Relaxed structures from a DFT study of gaseous SiCpMe2; name: (cyclopentadienyl)dimethylsilicon

They can include metastable forms and fragments. An ion may have rearranged or come apart. Learned potentials proposed many of the starting structures.

The neutral form of SiCpMe2 (7 C, 11 H and 1 Si atoms, doublet), relaxed in ωB97X-D3(BJ):
19
pbc="F F F"
Si -0.227 -0.678 -1.148
C 1.03 1.702 -0.472
C 1.212 0.238 -0.255
C 0.953 0.062 1.203
C 0.552 1.25 1.727
C 0.602 2.271 0.685
H 1.17 2.2 -1.434
H 2.145 -0.202 -0.641
H 1.034 -0.89 1.731
H 0.241 1.425 2.76
H 0.331 3.32 0.823
C -1.889 0.023 -0.639
H -1.98 1.084 -0.912
H -2.019 -0.061 0.453
H -2.703 -0.535 -1.129
C -0.126 -2.514 -0.753
H 0.874 -2.92 -0.971
H -0.343 -2.69 0.315
H -0.859 -3.084 -1.344

The cation of SiCpMe2 (7 C, 11 H and 1 Si atoms, charge +1, singlet), relaxed in ωB97X-D3(BJ):
19
pbc="F F F"
Si -0.098 -0.153 0.731
C -0.663 -0.357 -1.897
C -0.029 -1.185 -0.92
C 1.272 -0.52 -0.602
C 1.316 0.657 -1.413
C 0.154 0.744 -2.188
H -1.66 -0.538 -2.305
H -0.246 -2.242 -0.742
H 2.137 -1.025 -0.164
H 2.119 1.398 -1.38
H -0.102 1.564 -2.861
C -0.957 1.463 0.866
H -1.017 2.029 -0.07
H -1.976 1.282 1.245
H -0.432 2.071 1.622
C 0.032 -1.149 2.267
H 0.556 -2.101 2.106
H 0.569 -0.576 3.041
H -0.975 -1.362 2.662

The anion of SiCpMe2 (7 C, 11 H and 1 Si atoms, charge -1, singlet), relaxed in ωB97X-D3(BJ):
19
pbc="F F F"
Si -0.187 -0.642 -1.496
C 1.027 1.696 -0.442
C 1.273 0.257 -0.3
C 1.017 -0.025 1.111
C 0.536 1.11 1.717
C 0.541 2.186 0.744
H 1.126 2.245 -1.382
H 2.147 -0.195 -0.788
H 1.128 -1.006 1.578
H 0.167 1.187 2.745
H 0.172 3.201 0.919
C -1.791 0.066 -0.691
H -2.04 1.066 -1.083
H -1.733 0.131 0.41
H -2.626 -0.612 -0.954
C -0.187 -2.388 -0.636
H 0.822 -2.839 -0.645
H -0.55 -2.372 0.408
H -0.843 -3.066 -1.214
